Relaxed surfaces of Ba3Pd4P4 (Pmmm)

Miller indices refer to the conventional cell with roughly a = 4.3 Å, b = 4.6 Å, c = 12.5 Å. A slab's termination, or an adsorbate's site, needn't be the most stable one. Unless it was free, the lattice is the bulk crystal's, which may come from another functional.

A (112) slab (12 Ba, 16 P and 16 Pd atoms), relaxed in RPBE:
44
Lattice="6.2929 0 0 -0.376 14.0489 0 0 0 25.8397" pbc="T T F"
Ba 4.907 7.122 8.207
P 3.047 10.154 8.188
P 1.834 5.937 8.365
Ba -0.133 11.161 8.499
Pd 4.71 0.121 8.625
Ba 1.832 1.397 8.864
Pd 1.687 8.277 8.937
Pd 0.215 4.326 9.01
P 2.958 12.228 8.998
Pd 3.498 4.34 9.063
P 5.026 2.366 9.562
P 5.078 4.731 10.942
P 0.124 8.752 10.858
Pd 1.581 12.723 10.957
Ba 1.902 5.845 11.527
Ba 3.274 9.79 11.477
Pd 0.4 2.82 11.58
Pd 3.527 2.81 11.585
Ba 4.764 13.845 11.672
Pd 5.004 6.993 11.911
P 0.113 10.847 11.865
P 1.982 0.919 12.21
P 2.104 3.299 13.63
Pd 4.999 11.274 13.929
P 3.597 7.42 13.975
Ba 5.239 4.422 14.168
Pd 0.559 1.408 14.255
Pd 3.686 1.399 14.26
Ba 1.809 12.422 14.313
Ba 0.436 8.477 14.363
Pd 2.129 5.544 14.883
P 4.925 13.536 14.898
P 3.586 9.515 14.982
P 5.354 1.853 16.278
P 0.753 6.039 16.842
Pd 0.213 13.928 16.777
Pd 3.495 13.941 16.83
Pd 2.024 9.99 16.903
Ba 2.254 2.821 16.976
Pd 5.669 4.098 17.215
Ba 3.844 7.106 17.341
P 1.876 12.33 17.475
Ba 5.096 11.145 17.633
P 0.664 8.113 17.652

A (112) slab with O added as an adsorbate (12 Ba, 1 O, 16 P and 16 Pd atoms), relaxed in RPBE with the first 22 atoms held:
45
Lattice="6.2929 0 0 -0.376 14.0489 0 0 0 25.8397" pbc="T T F"
P 3.047 10.154 6.938
Ba 4.907 7.122 6.957
P 1.834 5.937 7.115
Ba -0.133 11.161 7.249
Pd 4.71 0.121 7.375
Ba 1.832 1.397 7.614
Pd 1.687 8.277 7.687
P 2.958 12.228 7.748
Pd 0.215 4.326 7.76
Pd 3.498 4.34 7.813
P 5.026 2.366 8.312
P 0.124 8.752 9.608
P 5.078 4.731 9.692
Pd 1.581 12.723 9.707
Ba 3.274 9.79 10.227
Pd 0.4 2.82 10.33
Pd 3.527 2.81 10.335
Ba 1.902 5.845 10.277
Ba 4.764 13.845 10.422
P 0.113 10.847 10.615
Pd 5.004 6.993 10.661
P 1.982 0.919 10.96
P 2.082 3.316 12.377
P 3.582 7.419 12.692
Pd 4.975 11.285 12.69
Ba 5.216 4.429 12.912
Pd 0.534 1.417 13.011
Pd 3.662 1.402 13
Ba 0.431 8.493 13.052
Ba 1.786 12.422 13.059
P 4.894 13.544 13.643
Pd 2.092 5.621 13.697
P 3.593 9.5 13.738
P 5.3 1.852 15.016
Pd 0.162 13.924 15.525
P 0.654 6.033 15.626
Pd 1.961 9.974 15.628
Pd 3.45 13.937 15.565
Ba 2.206 2.807 15.698
Pd 5.608 4.074 15.979
Ba 3.853 7.093 16.144
P 1.825 12.334 16.221
P 0.776 8.12 16.48
Ba 5.049 11.125 16.501
O 5.722 8.537 17.258

A (112) slab with O added as an adsorbate (12 Ba, 1 O, 16 P and 16 Pd atoms), relaxed in RPBE with the first 22 atoms held:
45
Lattice="6.2929 0 0 -0.376 14.0489 0 0 0 25.8397" pbc="T T F"
P 3.047 10.154 6.938
Ba 4.907 7.122 6.957
P 1.834 5.937 7.115
Ba -0.133 11.161 7.249
Pd 4.71 0.121 7.375
Ba 1.832 1.397 7.614
Pd 1.687 8.277 7.687
P 2.958 12.228 7.748
Pd 0.215 4.326 7.76
Pd 3.498 4.34 7.813
P 5.026 2.366 8.312
P 0.124 8.752 9.608
P 5.078 4.731 9.692
Pd 1.581 12.723 9.707
Ba 3.274 9.79 10.227
Pd 0.4 2.82 10.33
Pd 3.527 2.81 10.335
Ba 1.902 5.845 10.277
Ba 4.764 13.845 10.422
P 0.113 10.847 10.615
Pd 5.004 6.993 10.661
P 1.982 0.919 10.96
P 2.09 3.301 12.395
Pd 5.016 11.288 12.683
P 3.607 7.412 12.787
Ba 5.208 4.423 12.876
Pd 0.567 1.405 12.999
Pd 3.696 1.417 13.017
Ba 0.459 8.482 13.122
Ba 1.824 12.434 13.064
P 4.945 13.561 13.644
Pd 2.066 5.543 13.652
P 3.585 9.53 13.724
P 5.384 1.869 15
Pd 0.227 13.952 15.53
Pd 2.081 10.032 15.643
Pd 3.527 13.967 15.576
Pd 5.738 4.161 15.82
Ba 2.328 2.841 15.876
P 0.973 5.999 15.854
Ba 3.933 7.116 16.188
P 1.893 12.378 16.232
P 0.74 8.121 16.385
Ba 5.116 11.176 16.359
O 2.148 5.344 16.78

A (112) slab with O2H added as an adsorbate (12 Ba, 1 H, 2 O, 16 P and 16 Pd atoms), relaxed in RPBE with the first 22 atoms held:
47
Lattice="6.2929 0 0 -0.376 14.0489 0 0 0 25.8397" pbc="T T F"
P 3.047 10.154 6.938
Ba 4.907 7.122 6.957
P 1.834 5.937 7.115
Ba -0.133 11.161 7.249
Pd 4.71 0.121 7.375
Ba 1.832 1.397 7.614
Pd 1.687 8.277 7.687
P 2.958 12.228 7.748
Pd 0.215 4.326 7.76
Pd 3.498 4.34 7.813
P 5.026 2.366 8.312
P 0.124 8.752 9.608
P 5.078 4.731 9.692
Pd 1.581 12.723 9.707
Ba 3.274 9.79 10.227
Pd 0.4 2.82 10.33
Pd 3.527 2.81 10.335
Ba 1.902 5.845 10.277
Ba 4.764 13.845 10.422
P 0.113 10.847 10.615
Pd 5.004 6.993 10.661
P 1.982 0.919 10.96
P 1.985 3.246 12.31
P 3.605 7.53 12.62
Pd 5.061 11.256 12.678
Pd 0.589 1.334 13.011
Pd 3.647 1.344 12.988
Ba 4.997 4.411 12.994
Ba 0.492 8.402 13.109
Ba 1.871 12.393 13.064
P 3.664 9.482 13.741
P 4.995 13.53 13.663
Pd 1.925 5.131 13.953
P 5.632 1.745 15.107
O 3.832 4.631 15.29
Pd 0.382 13.873 15.534
P 0.714 6.191 15.585
Pd 2.122 9.955 15.632
Pd 3.588 13.954 15.557
Pd 6.039 4.076 15.765
Ba 5.178 11.124 16.345
P 2.023 12.289 16.252
P 0.736 8.137 16.416
Ba 2.735 2.895 16.64
Ba 3.838 6.628 16.7
O 3.244 4.75 18.337
H 2.995 4.811 19.271

A (112) slab with CO added as an adsorbate (12 Ba, 1 C, 1 O, 16 P and 16 Pd atoms), relaxed in RPBE with the first 22 atoms held:
46
Lattice="6.2929 0 0 -0.376 14.0489 0 0 0 25.8397" pbc="T T F"
P 3.047 10.154 6.938
Ba 4.907 7.122 6.957
P 1.834 5.937 7.115
Ba -0.133 11.161 7.249
Pd 4.71 0.121 7.375
Ba 1.832 1.397 7.614
Pd 1.687 8.277 7.687
P 2.958 12.228 7.748
Pd 0.215 4.326 7.76
Pd 3.498 4.34 7.813
P 5.026 2.366 8.312
P 0.124 8.752 9.608
P 5.078 4.731 9.692
Pd 1.581 12.723 9.707
Ba 3.274 9.79 10.227
Pd 0.4 2.82 10.33
Pd 3.527 2.81 10.335
Ba 1.902 5.845 10.277
Ba 4.764 13.845 10.422
P 0.113 10.847 10.615
Pd 5.004 6.993 10.661
P 1.982 0.919 10.96
P 2.103 3.305 12.382
P 3.582 7.422 12.713
Pd 4.991 11.273 12.677
Pd 0.56 1.404 12.994
Pd 3.681 1.407 13.005
Ba 5.248 4.415 12.954
Ba 0.418 8.46 13.112
Ba 1.809 12.417 13.053
Pd 2.149 5.534 13.606
P 4.927 13.55 13.641
P 3.575 9.51 13.725
P 5.36 1.869 14.999
P 0.686 5.983 15.507
Pd 0.21 13.917 15.512
Pd 1.989 9.975 15.64
Pd 3.487 13.945 15.564
Ba 2.195 2.827 15.739
Ba 3.774 7.11 16.146
P 1.869 12.323 16.205
Pd 5.46 4.204 16.386
P 0.618 8.073 16.363
Ba 5.079 11.133 16.376
C 4.617 4.033 18.103
O 4.455 3.85 19.246

A (112) slab (12 Ba, 16 P and 16 Pd atoms), relaxed in RPBE with the first 22 atoms held:
44
Lattice="6.2929 0 0 -0.376 14.0489 0 0 0 25.8397" pbc="T T F"
P 3.047 10.154 6.938
Ba 4.907 7.122 6.957
P 1.834 5.937 7.115
Ba -0.133 11.161 7.249
Pd 4.71 0.121 7.375
Ba 1.832 1.397 7.614
Pd 1.687 8.277 7.687
P 2.958 12.228 7.748
Pd 0.215 4.326 7.76
Pd 3.498 4.34 7.813
P 5.026 2.366 8.312
P 0.124 8.752 9.608
P 5.078 4.731 9.692
Pd 1.581 12.723 9.707
Ba 3.274 9.79 10.227
Pd 0.4 2.82 10.33
Pd 3.527 2.81 10.335
Ba 1.902 5.845 10.277
Ba 4.764 13.845 10.422
P 0.113 10.847 10.615
Pd 5.004 6.993 10.661
P 1.982 0.919 10.96
P 2.11 3.299 12.376
P 3.606 7.422 12.721
Pd 5.008 11.268 12.673
Ba 5.25 4.421 12.908
Pd 0.574 1.403 13.003
Pd 3.696 1.397 13.007
Ba 0.45 8.473 13.11
Ba 1.821 12.417 13.058
Pd 2.15 5.548 13.637
P 4.94 13.528 13.646
P 3.606 9.509 13.738
P 5.367 1.848 15.013
Pd 0.231 13.923 15.519
P 0.766 6.036 15.591
Pd 3.513 13.937 15.575
Ba 2.271 2.819 15.715
Pd 2.036 9.985 15.65
Pd 5.691 4.085 15.949
Ba 3.863 7.103 16.091
P 1.894 12.326 16.219
P 0.679 8.113 16.405
Ba 5.114 11.144 16.374

A (112) slab (9 Ba, 12 P and 12 Pd atoms), relaxed in RPBE:
33
Lattice="6.2929 0 0 -0.376 14.0489 0 0 0 23.0303" pbc="T T F"
P 3.081 10.144 8.211
P 1.844 5.946 8.331
Ba 4.932 7.154 8.262
Pd 4.684 0.137 8.552
Ba -0.092 11.135 8.557
Ba 1.821 1.41 8.769
Pd 1.726 8.286 8.938
Pd 0.227 4.34 8.986
Pd 3.521 4.358 9.02
P 2.975 12.219 9.039
P 5.017 2.379 9.492
P 5.101 4.726 10.96
P 0.187 8.789 11.003
Pd 1.599 12.71 11.019
Pd 0.376 2.811 11.515
Pd 3.522 2.811 11.515
Ba 1.924 5.876 11.46
Ba 3.334 9.836 11.515
Ba 4.745 13.796 11.57
Pd 5.07 6.962 12.011
P 0.189 10.882 12.027
P 1.944 0.897 12.071
P 2.028 3.244 13.538
Pd 0.525 1.283 14.044
Pd 3.524 1.265 14.011
P 3.694 7.452 13.991
Pd 4.943 11.385 14.092
Ba 5.223 4.213 14.261
Pd 2.361 5.486 14.478
Ba 0.468 8.537 14.473
P 4.825 13.726 14.7
P 3.588 9.527 14.819
Ba 1.737 12.517 14.769

A (112) slab with H added as an adsorbate (9 Ba, 1 H, 12 P and 12 Pd atoms), relaxed in RPBE with the first 18 atoms held:
34
Lattice="6.2929 0 0 -0.376 14.0489 0 0 0 23.0303" pbc="T T F"
Ba 4.932 7.154 7.012
P 3.081 10.144 6.961
P 1.844 5.946 7.081
Pd 4.684 0.137 7.302
Ba -0.092 11.135 7.307
Ba 1.821 1.41 7.519
Pd 0.227 4.34 7.736
Pd 1.726 8.286 7.688
Pd 3.521 4.358 7.77
P 2.975 12.219 7.789
P 5.017 2.379 8.242
P 5.101 4.726 9.71
P 0.187 8.789 9.753
Pd 1.599 12.71 9.769
Ba 1.924 5.876 10.21
Pd 0.376 2.811 10.265
Pd 3.522 2.811 10.265
Ba 3.334 9.836 10.265
Ba 4.737 13.834 10.389
P 1.953 0.919 10.804
Pd 5.068 6.961 10.762
P 0.196 10.875 10.767
P 2.021 3.236 12.242
P 3.68 7.427 12.743
Pd 0.586 1.319 12.844
Pd 3.498 1.313 12.829
Pd 4.949 11.344 12.761
Ba 5.217 4.233 12.993
Ba 0.447 8.53 13.232
Pd 2.347 5.456 13.255
Ba 1.749 12.465 13.41
P 4.845 13.741 13.536
P 3.567 9.516 13.574
H 4.856 13.648 14.974

A (112) slab with H added as an adsorbate (9 Ba, 1 H, 12 P and 12 Pd atoms), relaxed in RPBE with the first 18 atoms held:
34
Lattice="6.2929 0 0 -0.376 14.0489 0 0 0 23.0303" pbc="T T F"
Ba 4.932 7.154 7.012
P 3.081 10.144 6.961
P 1.844 5.946 7.081
Pd 4.684 0.137 7.302
Ba -0.092 11.135 7.307
Ba 1.821 1.41 7.519
Pd 0.227 4.34 7.736
Pd 1.726 8.286 7.688
Pd 3.521 4.358 7.77
P 2.975 12.219 7.789
P 5.017 2.379 8.242
P 5.101 4.726 9.71
P 0.187 8.789 9.753
Pd 1.599 12.71 9.769
Ba 1.924 5.876 10.21
Pd 0.376 2.811 10.265
Pd 3.522 2.811 10.265
Ba 3.334 9.836 10.265
Ba 4.752 13.803 10.32
Pd 5.099 6.978 10.717
P 1.953 0.924 10.848
P 0.181 10.869 10.778
P 2.04 3.251 12.257
P 3.688 7.404 12.655
Pd 3.531 1.247 12.755
Pd 0.521 1.283 12.797
Pd 4.949 11.354 12.822
Ba 5.174 4.265 13.096
Pd 2.125 5.542 13.311
Ba 0.472 8.453 13.378
P 3.608 9.455 13.516
Ba 1.735 12.502 13.496
P 4.826 13.698 13.45
H 0.714 5.901 14.273
